Relaxed structures from a DFT study of GaCl3 adsorbed on bare CoSi2(111), ending in a Si-Co-Si trilayer

They can include metastable forms and reference structures, such as a clean host or a free molecule. Learned potentials proposed many of the starting structures, and made any amorphous part.

A slab (Cl3Co27GaSi54), relaxed in r2SCAN+rVV10 with the first 27 atoms held:
85
Lattice="11.2586 0 0 -5.6293 9.7502 0 0 0 29" pbc="T T F"
Si 0 0 5
Si 3.753 0 5
Si 7.506 0 5
Si -1.876 3.25 5
Si 1.876 3.25 5
Si 5.629 3.25 5
Si -3.753 6.5 5
Si 0 6.5 5
Si 3.753 6.5 5
Co 0 2.167 5.766
Co 3.753 2.167 5.766
Co 7.506 2.167 5.766
Co -1.876 5.417 5.766
Co 1.876 5.417 5.766
Co 5.629 5.417 5.766
Co -3.753 8.667 5.766
Co 0 8.667 5.766
Co 3.753 8.667 5.766
Si 1.876 1.083 6.532
Si 5.629 1.083 6.532
Si 9.382 1.083 6.532
Si 0 4.333 6.532
Si 3.753 4.333 6.532
Si 7.506 4.333 6.532
Si -1.876 7.583 6.532
Si 1.876 7.583 6.532
Si 5.629 7.583 6.532
Si 0 2.181 8.038
Si 3.744 2.159 8.041
Si 7.51 2.174 8.039
Si -1.883 5.409 8.029
Si 1.865 5.408 8.049
Si 5.641 5.412 8.039
Si -3.738 8.655 8.038
Si -0.011 8.655 8.049
Si 3.759 8.666 8.049
Co 1.871 1.075 8.822
Co 5.624 1.081 8.842
Co 9.393 1.091 8.837
Co -0.007 4.345 8.85
Co 3.752 4.325 8.844
Co 7.505 4.328 8.843
Co -1.867 7.564 8.849
Co 5.646 7.58 8.837
Co 1.869 7.575 8.881
Si 7.507 0.012 9.533
Si 3.768 6.49 9.538
Si 1.869 3.245 9.585
Si 5.635 3.249 9.623
Si -1.876 3.255 9.636
Si -3.744 6.489 9.636
Si -5.624 9.748 9.616
Si -1.88 9.739 9.582
Si -0.005 6.492 9.676
Si 1.871 1.072 11.107
Si 5.62 1.092 11.146
Si 9.412 1.099 11.121
Si -0.018 4.329 11.14
Si 3.765 4.307 11.147
Si 7.498 4.32 11.121
Si -1.883 7.557 11.139
Si 5.664 7.586 11.122
Si 1.841 7.552 11.202
Co 3.762 6.495 11.801
Co 1.885 9.748 11.793
Co 0.016 0.002 11.92
Co -1.874 3.244 11.943
Co 1.864 3.242 11.861
Co 5.622 3.237 11.934
Co 7.508 6.493 11.944
Co -1.884 9.732 11.858
Co -0.024 6.481 12.05
Si 3.73 2.148 12.542
Si 7.514 2.17 12.536
Si 5.642 5.412 12.539
Si 3.775 8.674 12.454
Si 0.004 2.162 12.572
Si -1.94 5.373 12.575
Si 1.914 5.381 12.565
Si -3.751 8.664 12.571
Si -0.005 8.711 12.558
Ga -0.113 6.44 14.347
Cl 2.181 5.542 14.773
Cl 0.277 8.881 14.762
Cl -1.035 5.934 16.198

A slab (Cl3Co27GaSi54), relaxed in r2SCAN+rVV10 with the first 27 atoms held:
85
Lattice="11.2586 0 0 -5.6293 9.7502 0 0 0 29" pbc="T T F"
Si 0 0 5
Si 3.753 0 5
Si 7.506 0 5
Si -1.876 3.25 5
Si 1.876 3.25 5
Si 5.629 3.25 5
Si -3.753 6.5 5
Si 0 6.5 5
Si 3.753 6.5 5
Co 0 2.167 5.766
Co 3.753 2.167 5.766
Co 7.506 2.167 5.766
Co -1.876 5.417 5.766
Co 1.876 5.417 5.766
Co 5.629 5.417 5.766
Co -3.753 8.667 5.766
Co 0 8.667 5.766
Co 3.753 8.667 5.766
Si 1.876 1.083 6.532
Si 5.629 1.083 6.532
Si 9.382 1.083 6.532
Si 0 4.333 6.532
Si 3.753 4.333 6.532
Si 7.506 4.333 6.532
Si -1.876 7.583 6.532
Si 1.876 7.583 6.532
Si 5.629 7.583 6.532
Si -0.01 2.155 8.038
Si 3.753 2.166 8.048
Si 7.52 2.157 8.049
Si -1.863 5.409 8.041
Si 1.882 5.431 8.037
Si 5.63 5.424 8.038
Si -3.759 8.662 8.038
Si 0.016 8.659 8.049
Si 3.764 8.66 8.029
Co 1.868 1.081 8.836
Co 9.38 1.065 8.849
Co 0.013 4.326 8.823
Co 3.751 4.341 8.836
Co 7.517 4.331 8.843
Co -1.869 7.574 8.843
Co 1.891 7.595 8.849
Co 5.638 7.578 8.843
Co 5.644 1.075 8.882
Si 5.635 3.261 9.537
Si -1.884 9.739 9.535
Si -1.866 3.239 9.584
Si 1.879 3.249 9.616
Si -3.75 6.498 9.624
Si 0.015 6.496 9.584
Si 3.762 6.505 9.635
Si 5.63 9.74 9.634
Si 1.889 9.742 9.675
Si 1.855 1.088 11.121
Si 9.401 1.058 11.139
Si 0.02 4.322 11.108
Si 3.74 4.349 11.121
Si 7.529 4.344 11.146
Si -1.873 7.558 11.146
Si 1.908 7.579 11.139
Si 5.652 7.57 11.121
Si 5.678 1.055 11.202
Co 5.634 3.25 11.799
Co -1.875 9.747 11.797
Co -1.858 3.233 11.86
Co 1.873 3.253 11.918
Co -3.733 6.489 11.936
Co 0.024 6.492 11.86
Co 3.762 6.495 11.941
Co -5.621 9.745 11.941
Co 1.909 9.731 12.047
Si 3.739 2.175 12.455
Si -1.845 5.399 12.542
Si 5.629 5.424 12.54
Si -3.759 8.664 12.538
Si 0.006 2.165 12.569
Si 7.522 2.21 12.559
Si 1.881 5.412 12.57
Si -0.031 8.631 12.559
Si 3.825 8.625 12.57
Ga 1.998 9.678 14.341
Cl 7.254 2.365 14.768
Cl -0.31 8.789 14.763
Cl 2.913 9.136 16.185

A slab (Cl3Co27GaSi54), relaxed in r2SCAN+rVV10 with the first 27 atoms held:
85
Lattice="11.2586 0 0 -5.6293 9.7502 0 0 0 29" pbc="T T F"
Si 0 0 5
Si 3.753 0 5
Si 7.506 0 5
Si -1.876 3.25 5
Si 1.876 3.25 5
Si 5.629 3.25 5
Si -3.753 6.5 5
Si 0 6.5 5
Si 3.753 6.5 5
Co 0 2.167 5.766
Co 3.753 2.167 5.766
Co 7.506 2.167 5.766
Co -1.876 5.417 5.766
Co 1.876 5.417 5.766
Co 5.629 5.417 5.766
Co -3.753 8.667 5.766
Co 0 8.667 5.766
Co 3.753 8.667 5.766
Si 1.876 1.083 6.532
Si 5.629 1.083 6.532
Si 9.382 1.083 6.532
Si 0 4.333 6.532
Si 3.753 4.333 6.532
Si 7.506 4.333 6.532
Si -1.876 7.583 6.532
Si 1.876 7.583 6.532
Si 5.629 7.583 6.532
Si 0.005 2.181 8.049
Si 3.755 2.18 8.049
Si 7.508 2.178 8.042
Si -1.859 5.41 8.038
Si 1.88 5.426 8.029
Si 5.617 5.409 8.038
Si -3.749 8.661 8.049
Si 0.01 8.659 8.039
Si 3.749 8.659 8.039
Co 5.637 1.088 8.844
Co 9.382 1.088 8.843
Co 0.022 4.335 8.849
Co 3.74 4.334 8.849
Co 7.51 4.342 8.822
Co -1.865 7.57 8.838
Co 1.881 7.587 8.843
Co 5.628 7.57 8.837
Co 1.88 1.093 8.881
Si -1.86 9.742 9.539
Si 5.62 9.742 9.534
Si -1.868 3.259 9.582
Si 5.63 3.259 9.585
Si -3.748 6.496 9.616
Si 0.014 6.498 9.636
Si 3.749 6.497 9.636
Si 1.881 9.745 9.623
Si 1.882 3.258 9.675
Si 5.659 1.086 11.147
Si 9.371 1.087 11.146
Si 7.513 4.344 11.107
Si 0.02 4.352 11.139
Si 3.748 4.352 11.138
Si -1.861 7.552 11.123
Si 1.885 7.597 11.121
Si 5.631 7.551 11.121
Si 1.887 1.129 11.202
Co -5.623 9.744 11.796
Co -1.867 9.745 11.802
Co 7.514 0.013 11.934
Co -1.864 3.265 11.858
Co 5.63 3.265 11.862
Co 0.008 6.501 11.944
Co 3.76 6.501 11.943
Co 7.512 6.485 11.92
Co 1.883 3.28 12.048
Si 7.511 2.196 12.542
Si -3.747 8.644 12.455
Si 0.011 8.658 12.539
Si 3.754 8.658 12.537
Si -0.039 2.15 12.558
Si 3.802 2.152 12.565
Si -1.873 5.416 12.571
Si 5.635 5.416 12.572
Si 1.883 5.494 12.575
Ga 1.878 3.382 14.344
Cl -0.042 1.833 14.765
Cl 3.795 1.837 14.774
Cl 1.868 4.445 16.189

A slab (Cl3Co27GaSi54), relaxed in r2SCAN+rVV10 with the first 27 atoms held:
85
Lattice="11.2586 0 0 -5.6293 9.7502 0 0 0 29" pbc="T T F"
Si 0 0 5
Si 3.753 0 5
Si 7.506 0 5
Si -1.876 3.25 5
Si 1.876 3.25 5
Si 5.629 3.25 5
Si -3.753 6.5 5
Si 0 6.5 5
Si 3.753 6.5 5
Co 0 2.167 5.766
Co 3.753 2.167 5.766
Co 7.506 2.167 5.766
Co -1.876 5.417 5.766
Co 1.876 5.417 5.766
Co 5.629 5.417 5.766
Co -3.753 8.667 5.766
Co 0 8.667 5.766
Co 3.753 8.667 5.766
Si 1.876 1.083 6.532
Si 5.629 1.083 6.532
Si 9.382 1.083 6.532
Si 0 4.333 6.532
Si 3.753 4.333 6.532
Si 7.506 4.333 6.532
Si -1.876 7.583 6.532
Si 1.876 7.583 6.532
Si 5.629 7.583 6.532
Si 3.767 2.163 8.027
Si 7.498 2.169 8.034
Si -1.863 5.418 8.043
Si 1.885 5.413 8.035
Si 5.621 5.398 8.035
Si 3.74 8.647 8.046
Si -3.723 8.664 8.049
Si 0.006 8.663 8.032
Si 0.013 2.187 8.055
Co 5.638 1.077 8.832
Co 9.384 1.082 8.836
Co 3.749 4.317 8.836
Co 7.503 4.335 8.821
Co 5.637 7.568 8.818
Co 1.892 1.096 8.854
Co 0.019 4.352 8.893
Co -1.85 7.572 8.864
Co 1.863 7.565 8.868
Si -5.621 9.743 9.523
Si 5.636 3.242 9.618
Si 9.379 3.252 9.571
Si -3.743 6.494 9.62
Si 3.758 6.485 9.608
Si -1.861 9.747 9.632
Si 1.875 9.74 9.625
Si 1.886 3.253 9.665
Si 0.004 6.505 9.712
Si 1.904 1.113 11.149
Si 5.655 1.082 11.104
Si 9.367 1.075 11.142
Si 3.803 4.302 11.108
Si 7.497 4.326 11.1
Si 5.637 7.552 11.105
Si 0.038 4.358 11.191
Si -1.852 7.574 11.153
Si 1.878 7.576 11.153
Co -1.855 3.251 11.846
Co -5.616 9.738 11.785
Co 3.749 0.001 11.93
Co 5.65 3.242 11.923
Co 3.772 6.475 11.9
Co 7.503 6.5 11.921
Co 1.892 9.739 11.936
Co 1.902 3.272 12.036
Co -0.013 6.522 12.095
Si -0.028 2.123 12.547
Si -1.964 5.374 12.529
Si -3.761 8.663 12.515
Si 3.78 8.652 12.516
Si 3.841 2.12 12.585
Si 7.517 2.17 12.575
Si 1.964 5.434 12.579
Si 5.644 5.408 12.583
Si -0.01 8.774 12.57
Ga 2.111 3.171 14.287
Cl 0.756 6.137 14.302
Cl 0.026 1.992 14.805
Cl 2.846 3.616 16.221

A slab (Cl3Co27GaSi54), relaxed in r2SCAN+rVV10 with the first 27 atoms held:
85
Lattice="11.2586 0 0 -5.6293 9.7502 0 0 0 29" pbc="T T F"
Si 0 0 5
Si 3.753 0 5
Si 7.506 0 5
Si -1.876 3.25 5
Si 1.876 3.25 5
Si 5.629 3.25 5
Si -3.753 6.5 5
Si 0 6.5 5
Si 3.753 6.5 5
Co 0 2.167 5.766
Co 3.753 2.167 5.766
Co 7.506 2.167 5.766
Co -1.876 5.417 5.766
Co 1.876 5.417 5.766
Co 5.629 5.417 5.766
Co -3.753 8.667 5.766
Co 0 8.667 5.766
Co 3.753 8.667 5.766
Si 1.876 1.083 6.532
Si 5.629 1.083 6.532
Si 9.382 1.083 6.532
Si 0 4.333 6.532
Si 3.753 4.333 6.532
Si 7.506 4.333 6.532
Si -1.876 7.583 6.532
Si 1.876 7.583 6.532
Si 5.629 7.583 6.532
Si 0.005 2.129 8.047
Si 3.76 2.155 8.037
Si 7.505 2.153 8.047
Si -1.87 5.42 8.044
Si 1.895 5.434 8.037
Si 5.619 5.423 8.036
Si -3.756 8.668 8.029
Si 0.006 8.681 8.04
Si 3.764 8.664 8.032
Co 0.027 4.32 8.823
Co 3.745 4.333 8.832
Co 7.508 4.333 8.819
Co 5.632 7.584 8.838
Co 1.887 1.068 8.851
Co 5.644 1.072 8.88
Co 9.374 1.058 8.863
Co -1.874 7.596 8.853
Co 1.887 7.609 8.87
Si 0.007 6.503 9.505
Si -1.87 3.242 9.553
Si 1.894 3.23 9.639
Si 5.629 3.253 9.59
Si -3.754 6.508 9.613
Si 3.762 6.498 9.629
Si -5.621 9.743 9.649
Si 3.763 0.002 9.653
Si 1.876 9.748 9.707
Si 1.893 1.062 11.133
Si 0.034 4.279 11.111
Si 3.763 4.335 11.111
Si 7.503 4.388 11.094
Si 5.631 7.568 11.114
Si 5.643 1.093 11.171
Si 9.375 1.066 11.153
Si -1.887 7.607 11.151
Si 1.908 7.603 11.174
Co -1.875 3.255 11.828
Co 0.012 6.457 11.755
Co 5.65 3.274 11.871
Co -3.746 6.519 11.921
Co 3.757 6.489 11.934
Co 0.005 0.008 11.957
Co 3.78 0.014 12.011
Co 1.892 3.216 11.953
Co 1.873 9.727 12.081
Si -0.015 2.179 12.548
Si 7.519 2.278 12.523
Si -1.881 5.398 12.468
Si 1.889 5.384 12.517
Si 3.799 2.239 12.585
Si 5.642 5.419 12.582
Si -3.81 8.633 12.611
Si -0.012 8.555 12.568
Si 3.835 8.609 12.572
Ga 3.495 0.07 14.262
Cl 7.548 0.991 14.253
Cl -0.233 8.204 14.758
Cl 2.921 0.57 16.234

A slab (Cl3Co27GaSi54), relaxed in r2SCAN+rVV10 with the first 27 atoms held:
85
Lattice="11.2586 0 0 -5.6293 9.7502 0 0 0 29" pbc="T T F"
Si 0 0 5
Si 3.753 0 5
Si 7.506 0 5
Si -1.876 3.25 5
Si 1.876 3.25 5
Si 5.629 3.25 5
Si -3.753 6.5 5
Si 0 6.5 5
Si 3.753 6.5 5
Co 0 2.167 5.766
Co 3.753 2.167 5.766
Co 7.506 2.167 5.766
Co -1.876 5.417 5.766
Co 1.876 5.417 5.766
Co 5.629 5.417 5.766
Co -3.753 8.667 5.766
Co 0 8.667 5.766
Co 3.753 8.667 5.766
Si 1.876 1.083 6.532
Si 5.629 1.083 6.532
Si 9.382 1.083 6.532
Si 0 4.333 6.532
Si 3.753 4.333 6.532
Si 7.506 4.333 6.532
Si -1.876 7.583 6.532
Si 1.876 7.583 6.532
Si 5.629 7.583 6.532
Si -0.002 2.195 8.035
Si 3.739 2.185 8.041
Si 7.526 2.178 8.041
Si -1.863 5.406 8.029
Si 1.874 5.417 8.027
Si 5.63 5.42 8.035
Si -3.756 8.65 8.044
Si 0.009 8.645 8.038
Si 3.75 8.654 8.043
Co 1.864 1.09 8.847
Co 5.63 1.081 8.834
Co 9.398 1.086 8.832
Co 3.749 4.341 8.847
Co 7.518 4.341 8.829
Co 5.631 7.575 8.846
Co 0.01 4.353 8.866
Co -1.855 7.555 8.866
Co 1.864 7.567 8.875
Si -1.882 9.745 9.475
Si -1.866 3.254 9.628
Si 1.882 3.256 9.633
Si 5.635 3.267 9.57
Si 3.759 6.504 9.643
Si 7.505 6.497 9.64
Si 1.893 9.748 9.572
Si 5.628 9.741 9.634
Si 0.01 6.486 9.708
Si 1.856 1.106 11.143
Si 5.672 1.149 11.126
Si 9.394 1.079 11.114
Si 3.759 4.346 11.132
Si 7.522 4.339 11.11
Si 5.634 7.578 11.133
Si 0.002 4.343 11.15
Si -1.856 7.54 11.151
Si 1.878 7.583 11.158
Co 3.774 0.003 11.726
Co 0.01 0.003 11.939
Co 7.51 0.013 11.858
Co -1.855 3.243 11.925
Co 5.639 3.284 11.857
Co 1.884 3.256 11.976
Co -3.739 6.507 11.952
Co 3.754 6.514 11.955
Co -0.001 6.456 12.124
Si 3.8 2.143 12.512
Si 7.515 2.183 12.546
Si -3.742 8.674 12.496
Si 0.001 8.756 12.454
Si -0.053 2.117 12.612
Si -1.957 5.352 12.587
Si 1.957 5.417 12.56
Si 5.643 5.434 12.583
Si 3.767 8.688 12.565
Ga 1.637 3.297 14.245
Cl -0.061 7.565 14.245
Cl 3.666 1.998 14.762
Cl 0.98 3.907 16.166

A slab (Cl3Co27GaSi54), relaxed in rev-vdW-DF2 with the first 27 atoms held:
85
Lattice="11.3464 0 0 -5.6732 9.8263 0 0 0 29.2262" pbc="T T F"
Si 0 0 5.039
Si 3.782 0 5.039
Si 7.564 0 5.039
Si -1.891 3.275 5.039
Si 1.891 3.275 5.039
Si 5.673 3.275 5.039
Si -3.782 6.551 5.039
Si 0 6.551 5.039
Si 3.782 6.551 5.039
Co 0 2.184 5.811
Co 3.782 2.184 5.811
Co 7.565 2.184 5.811
Co -1.891 5.459 5.811
Co 1.891 5.459 5.811
Co 5.673 5.459 5.811
Co -3.782 8.735 5.811
Co 0 8.735 5.811
Co 3.782 8.735 5.811
Si 1.891 1.091 6.583
Si 5.673 1.091 6.583
Si 9.455 1.091 6.583
Si 0 4.367 6.583
Si 3.782 4.367 6.583
Si 7.564 4.367 6.583
Si -1.891 7.642 6.583
Si 1.891 7.642 6.583
Si 5.673 7.642 6.583
Si 0.002 2.202 8.1
Si 3.77 2.174 8.102
Si 7.57 2.191 8.101
Si 1.879 5.449 8.112
Si -1.899 5.45 8.091
Si 5.686 5.454 8.101
Si -3.763 8.721 8.1
Si -0.012 8.723 8.112
Si 3.789 8.733 8.112
Co 1.883 1.082 8.891
Co 5.667 1.091 8.911
Co 9.47 1.1 8.907
Co -0.01 4.382 8.926
Co 3.783 4.356 8.912
Co 7.562 4.36 8.915
Co -1.879 7.618 8.926
Co 5.693 7.642 8.908
Co 1.881 7.632 8.954
Si 7.567 0.013 9.61
Si 3.799 6.539 9.613
Si -1.891 3.279 9.721
Si 1.884 3.268 9.666
Si 5.679 3.273 9.709
Si -3.773 6.538 9.722
Si -5.666 9.823 9.706
Si -1.895 9.814 9.664
Si -0.003 6.542 9.772
Si 1.888 1.08 11.197
Si 5.665 1.104 11.231
Si 9.488 1.106 11.213
Si 3.798 4.338 11.232
Si 7.552 4.35 11.212
Si -0.019 4.366 11.238
Si -1.894 7.611 11.238
Si 5.71 7.648 11.214
Si 1.857 7.611 11.295
Co 7.575 -0.001 11.884
Co 3.794 6.546 11.889
Co 0.018 0.002 12.029
Co 1.879 3.269 11.956
Co 5.666 3.262 12.041
Co 9.457 3.267 12.045
Co 7.566 6.543 12.046
Co -1.896 9.806 11.954
Co -0.017 6.533 12.176
Si 3.803 8.74 12.59
Si 0.006 2.179 12.706
Si 3.759 2.165 12.678
Si 7.571 2.185 12.675
Si -1.965 5.408 12.702
Si 1.945 5.421 12.683
Si 5.682 5.453 12.676
Si -3.779 8.733 12.706
Si 0.002 8.792 12.679
Ga -0.129 6.473 14.487
Cl 2.241 5.554 14.899
Cl 0.264 8.987 14.894
Cl -1.006 5.972 16.385

A slab (Cl3Co27GaSi54), relaxed in vdW-DF2 with the first 27 atoms held:
85
Lattice="11.6053 0 0 -5.8027 10.0505 0 0 0 29.8932" pbc="T T F"
Si 0 0 5.154
Si 3.869 0 5.154
Si 7.737 0 5.154
Si -1.934 3.35 5.154
Si 1.934 3.35 5.154
Si 5.802 3.35 5.154
Si -3.869 6.7 5.154
Si 0 6.7 5.154
Si 3.869 6.7 5.154
Co 0 2.234 5.944
Co 3.869 2.234 5.944
Co 7.737 2.234 5.944
Co -1.934 5.584 5.944
Co 1.934 5.584 5.944
Co 5.802 5.584 5.944
Co -3.869 8.934 5.944
Co 0 8.934 5.944
Co 3.869 8.934 5.944
Si 1.934 1.116 6.733
Si 5.802 1.116 6.733
Si 9.671 1.116 6.733
Si 0 4.466 6.733
Si 3.869 4.466 6.733
Si 7.737 4.466 6.733
Si -1.934 7.817 6.733
Si 1.934 7.817 6.733
Si 5.802 7.817 6.733
Si 3.844 2.215 8.281
Si 7.744 2.237 8.28
Si 0.002 2.267 8.28
Si -1.95 5.567 8.265
Si 1.924 5.572 8.298
Si 5.815 5.577 8.28
Si -3.834 8.907 8.281
Si -0.01 8.92 8.298
Si 3.873 8.928 8.297
Co 1.914 1.096 9.086
Co 5.787 1.118 9.108
Co 9.694 1.127 9.106
Co 3.868 4.444 9.111
Co -0.015 4.499 9.149
Co 7.731 4.455 9.119
Co 5.83 7.817 9.108
Co -1.906 7.774 9.152
Co 1.924 7.804 9.206
Si 7.735 0.033 9.796
Si 3.902 6.674 9.804
Si 1.925 3.333 9.869
Si 5.805 3.343 9.931
Si -5.799 10.042 9.941
Si -1.945 10.039 9.864
Si 9.667 3.35 9.952
Si 7.743 6.681 9.953
Si 0.003 6.69 10.064
Si 1.923 1.092 11.452
Si 5.789 1.122 11.493
Si 9.705 1.119 11.472
Si 3.884 4.422 11.496
Si 7.71 4.433 11.466
Si -0.039 4.469 11.524
Si -1.934 7.752 11.528
Si 5.837 7.815 11.473
Si 1.871 7.757 11.633
Co 3.876 6.691 12.121
Co 1.946 10.033 12.11
Co 1.905 3.332 12.198
Co -1.95 10.008 12.191
Co 5.788 3.322 12.312
Co 9.66 3.326 12.324
Co 7.726 6.678 12.325
Co -5.786 10.044 12.316
Co -0.021 6.668 12.566
Si 3.893 8.936 12.889
Si -0.006 2.213 13.012
Si 3.835 2.202 12.968
Si 7.731 2.223 12.975
Si -2.058 5.497 13.021
Si 2.016 5.516 13.001
Si 5.802 5.561 12.976
Si -3.879 8.921 13.01
Si -0.003 9.016 12.991
Ga -0.242 6.546 14.912
Cl 2.452 5.517 15.188
Cl 0.207 9.396 15.178
Cl -0.869 6.188 16.979

A slab (Cl3Co27GaSi54), relaxed in rev-vdW-DF2 with the first 27 atoms held:
85
Lattice="11.3464 0 0 -5.6732 9.8263 0 0 0 29.2262" pbc="T T F"
Si 0 0 5.039
Si 3.782 0 5.039
Si 7.564 0 5.039
Si -1.891 3.275 5.039
Si 1.891 3.275 5.039
Si 5.673 3.275 5.039
Si -3.782 6.551 5.039
Si 0 6.551 5.039
Si 3.782 6.551 5.039
Co 0 2.184 5.811
Co 3.782 2.184 5.811
Co 7.565 2.184 5.811
Co -1.891 5.459 5.811
Co 1.891 5.459 5.811
Co 5.673 5.459 5.811
Co -3.782 8.735 5.811
Co 0 8.735 5.811
Co 3.782 8.735 5.811
Si 1.891 1.091 6.583
Si 5.673 1.091 6.583
Si 9.455 1.091 6.583
Si 0 4.367 6.583
Si 3.782 4.367 6.583
Si 7.564 4.367 6.583
Si -1.891 7.642 6.583
Si 1.891 7.642 6.583
Si 5.673 7.642 6.583
Si 0.003 2.143 8.109
Si 3.788 2.172 8.101
Si 7.563 2.172 8.11
Si -1.884 5.464 8.107
Si 1.908 5.477 8.099
Si 5.662 5.465 8.097
Si -3.787 8.736 8.091
Si 3.793 8.735 8.091
Si 0.006 8.75 8.104
Co 1.903 1.074 8.926
Co 9.444 1.067 8.937
Co 0.027 4.349 8.889
Co 3.772 4.367 8.905
Co 7.566 4.37 8.886
Co 5.673 7.644 8.908
Co -1.89 7.658 8.927
Co 1.903 7.671 8.94
Co 5.686 1.083 8.956
Si -1.886 3.268 9.647
Si 0.008 6.551 9.588
Si 3.794 0.002 9.746
Si 1.907 3.254 9.724
Si 5.673 3.282 9.68
Si 3.789 6.549 9.714
Si -3.784 6.56 9.694
Si -5.668 9.819 9.734
Si 1.888 9.824 9.796
Si 1.911 1.066 11.232
Si 9.441 1.073 11.248
Si 0.03 4.307 11.196
Si 3.792 4.37 11.202
Si 7.564 4.427 11.176
Si 5.669 7.625 11.202
Si -1.902 7.666 11.246
Si 5.687 1.103 11.269
Si 1.921 7.655 11.259
Co -1.894 3.279 11.941
Co 0.009 6.498 11.852
Co 5.698 3.301 11.98
Co 3.784 6.536 12.041
Co -3.778 6.572 12.02
Co 0.001 0.01 12.056
Co 3.817 0.015 12.13
Co 1.905 3.237 12.055
Co 1.878 9.794 12.18
Si -1.899 5.439 12.612
Si -0.02 2.2 12.686
Si 3.829 2.27 12.714
Si 7.577 2.302 12.658
Si 1.895 5.424 12.654
Si 5.687 5.462 12.717
Si -0.011 8.603 12.69
Si -3.85 8.695 12.731
Si 3.861 8.675 12.704
Ga 3.522 0.084 14.404
Cl 7.605 0.965 14.381
Cl -0.228 8.238 14.896
Cl 2.93 0.564 16.403

A slab (Cl3Co27GaSi54), relaxed in vdW-DF2 with the first 27 atoms held:
85
Lattice="11.6053 0 0 -5.8027 10.0505 0 0 0 29.8932" pbc="T T F"
Si 0 0 5.154
Si 3.869 0 5.154
Si 7.737 0 5.154
Si -1.934 3.35 5.154
Si 1.934 3.35 5.154
Si 5.802 3.35 5.154
Si -3.869 6.7 5.154
Si 0 6.7 5.154
Si 3.869 6.7 5.154
Co 0 2.234 5.944
Co 3.869 2.234 5.944
Co 7.737 2.234 5.944
Co -1.934 5.584 5.944
Co 1.934 5.584 5.944
Co 5.802 5.584 5.944
Co -3.869 8.934 5.944
Co 0 8.934 5.944
Co 3.869 8.934 5.944
Si 1.934 1.116 6.733
Si 5.802 1.116 6.733
Si 9.671 1.116 6.733
Si 0 4.466 6.733
Si 3.869 4.466 6.733
Si 7.737 4.466 6.733
Si -1.934 7.817 6.733
Si 1.934 7.817 6.733
Si 5.802 7.817 6.733
Si 0.042 2.221 8.286
Si 3.861 2.242 8.285
Si 7.732 2.236 8.297
Si -1.927 5.605 8.297
Si 1.94 5.577 8.263
Si 5.784 5.595 8.283
Si -3.878 8.94 8.274
Si -0.014 8.927 8.291
Si 3.886 8.917 8.274
Co 9.701 1.107 9.105
Co 0.028 4.459 9.087
Co 3.849 4.479 9.109
Co 7.738 4.481 9.127
Co 1.942 7.796 9.098
Co 5.804 7.819 9.129
Co 1.962 1.104 9.151
Co 5.796 1.107 9.188
Co -1.948 7.835 9.168
Si 1.962 10.024 9.741
Si -1.914 3.348 9.786
Si 0.011 6.692 9.833
Si 5.787 3.371 9.865
Si 3.873 6.702 9.942
Si 1.94 3.343 9.953
Si 7.722 6.715 9.968
Si -5.781 10.046 9.965
Si -1.94 10.045 10.023
Si 0.023 4.461 11.449
Si 1.947 1.109 11.517
Si 9.702 1.12 11.496
Si 3.829 4.52 11.458
Si 7.696 4.513 11.524
Si 1.938 7.79 11.474
Si 5.769 7.817 11.481
Si 5.712 1.137 11.604
Si -1.99 7.854 11.552
Co 7.717 0.022 12.032
Co -1.945 3.377 12.103
Co 5.761 3.391 12.191
Co -0.03 6.693 12.157
Co 1.913 3.352 12.33
Co 3.835 6.722 12.328
Co -0.006 0.019 12.351
Co 7.699 6.718 12.353
Co -1.961 10.043 12.502
Si 7.725 2.261 12.893
Si -1.955 5.583 12.924
Si 0.06 8.901 12.935
Si -0.049 2.269 12.952
Si 3.864 2.372 13.023
Si 1.905 5.592 12.995
Si 5.76 5.598 13.032
Si 3.842 8.957 12.955
Si -3.981 8.888 13.078
Ga 3.605 0.231 14.82
Cl 7.791 2.183 15.027
Cl 0.374 8.781 15.116
Cl 3.143 0.513 16.936
